Relaxed structures: F-43m GaP(100) on Pbcn Rh2O3(100)

2 cells of GaP(100) on 1 of Rh2O3(100), with [001] along [010]; the film is strained by −1.0% and −4.7% in the plane and +2.7% along its normal. The learned potential PET-MAD placed the film on the substrate, for up to three pairs of terminations. DFT then relaxed up to 6 Å on each side of the interface, with the rest of the substrate held and the rest of the film rigid, and the same atoms of each slab alone.

The strained slab of F-43m GaP(100) alone (14 Ga and 14 P atoms), relaxed in r2SCAN+rVV10:
28
Lattice="5.1769 0 0 0 5.3801 0 0 0 30.72" pbc="T T F"
Ga 5.058 1.51 6.674
P 1.394 3.057 6.898
P 3.545 5.343 6.898
Ga 2.469 1.509 8.386
Ga 5.058 4.199 8.366
P 1.167 0.165 9.787
P 3.771 2.853 9.787
Ga 5.056 1.507 11.182
Ga 2.468 4.197 11.175
P 3.762 0.162 12.572
P 1.174 2.852 12.572
Ga 2.468 1.507 13.968
Ga 5.056 4.197 13.968
P 1.174 0.162 15.363
P 3.762 2.852 15.363
Ga 5.056 1.507 16.759
Ga 2.468 4.197 16.759
P 3.762 0.162 18.154
P 1.174 2.852 18.154
Ga 2.471 1.508 19.542
Ga 5.061 4.199 19.556
P 1.185 0.169 20.935
P 3.752 2.853 20.932
Ga 5.056 1.512 22.341
Ga 2.469 4.199 22.362
P 0.955 3.059 23.827
P 3.978 5.346 23.828
Ga 2.46 1.507 23.991

The interface (14 Ga, 42 O, 14 P and 28 Rh atoms), relaxed in r2SCAN+rVV10:
98
Lattice="5.1769 0 0 0 5.3801 0 0 0 57.6" pbc="T T F"
O 0.542 2.039 6.562
O 4.633 4.729 6.557
Rh 1.216 0.198 6.894
Rh 3.956 2.888 6.894
O 2.855 1.347 7.56
O 2.316 4.039 7.562
Rh 1.309 2.517 8.382
Rh 3.863 5.207 8.379
O 0.551 0.578 8.737
O 4.617 3.267 8.737
O 3.131 0.615 10.162
O 2.042 3.305 10.163
Rh 3.873 2.517 10.492
Rh 1.302 5.207 10.492
O 0.26 1.342 11.262
O 4.917 4.032 11.264
Rh 3.881 0.164 12.036
Rh 1.295 2.854 12.036
O 3.137 2.079 12.359
O 2.039 4.769 12.359
O 0.549 2.079 13.788
O 4.628 4.769 13.788
Rh 1.293 0.164 14.111
Rh 3.884 2.854 14.111
O 2.85 1.345 14.884
O 2.327 4.035 14.884
Rh 1.293 2.526 15.658
Rh 3.884 5.216 15.658
O 0.549 0.611 15.981
O 4.628 3.301 15.981
O 3.137 0.611 17.41
O 2.039 3.301 17.41
Rh 3.881 2.526 17.733
Rh 1.295 5.216 17.733
O 0.262 1.345 18.506
O 4.915 4.035 18.506
Rh 3.881 0.164 19.28
Rh 1.295 2.854 19.28
O 3.137 2.079 19.603
O 2.039 4.769 19.603
O 0.549 2.079 21.031
O 4.628 4.769 21.031
Rh 1.293 0.164 21.355
Rh 3.884 2.854 21.355
O 2.85 1.345 22.128
O 2.327 4.035 22.128
Rh 1.293 2.526 22.901
Rh 3.884 5.216 22.901
O 0.549 0.611 23.224
O 4.628 3.301 23.224
O 3.137 0.611 24.653
O 2.039 3.301 24.653
Rh 3.881 2.526 24.976
Rh 1.295 5.216 24.976
O 0.265 1.351 25.739
O 4.917 4.035 25.744
Rh 3.893 0.167 26.52
Rh 1.295 2.858 26.526
O 2.049 4.764 26.848
O 3.15 2.08 26.873
O 4.649 4.865 28.233
O 0.538 2.081 28.251
Rh 1.278 0.252 28.557
Rh 3.917 2.872 28.628
O 2.33 4.018 29.268
O 2.8 1.391 29.537
Rh 1.284 2.606 30.258
Rh 3.732 5.16 30.332
O 4.64 3.393 30.503
O 5.107 1.093 31.57
P 2.37 3.992 31.755
Ga 4.003 2.466 32.443
Ga 0.972 0.075 32.807
P 2.539 1.292 33.998
P 5.021 3.875 34.062
Ga 1.231 2.602 35.422
Ga 3.701 5.234 35.418
P 5.063 1.219 36.778
P 2.463 3.921 36.86
Ga 3.763 2.572 38.209
Ga 1.175 5.262 38.209
P 2.469 1.227 39.605
P 5.058 3.917 39.605
Ga 1.175 2.572 41
Ga 3.763 5.262 41
P 5.058 1.227 42.396
P 2.469 3.917 42.396
Ga 3.763 2.572 43.791
Ga 1.175 5.262 43.791
P 2.47 1.226 45.164
P 5.055 3.92 45.192
Ga 1.187 2.551 46.566
Ga 3.752 5.287 46.577
P 5.059 1.234 48.003
P 2.467 3.912 47.965
Ga 4.062 2.882 49.326
Ga 0.88 4.953 49.315
P 5.017 3.968 51.029

The strained slab of F-43m GaP(100) alone (14 Ga and 14 P atoms), relaxed in r2SCAN+rVV10:
28
Lattice="5.1769 0 0 0 5.3801 0 0 0 33.6" pbc="T T F"
P 2.43 3.922 6.768
Ga 3.416 2.895 8.476
Ga 1.438 4.939 8.477
P 2.426 1.228 9.791
P 5.015 3.917 9.839
Ga 1.128 2.555 11.227
Ga 3.724 5.28 11.225
P 5.015 1.226 12.624
P 2.427 3.917 12.612
Ga 3.72 2.571 14.01
Ga 1.132 5.261 14.01
P 2.426 1.226 15.405
P 5.014 3.916 15.405
Ga 1.132 2.571 16.801
Ga 3.72 5.261 16.801
P 5.014 1.226 18.196
P 2.426 3.916 18.196
Ga 3.72 2.571 19.592
Ga 1.132 5.261 19.592
P 2.426 1.225 20.965
P 5.012 3.919 20.993
Ga 1.143 2.55 22.366
Ga 3.708 5.286 22.378
P 5.016 1.232 23.804
P 2.424 3.911 23.766
Ga 4.019 2.881 25.127
Ga 0.837 4.952 25.116
P 4.973 3.967 26.83
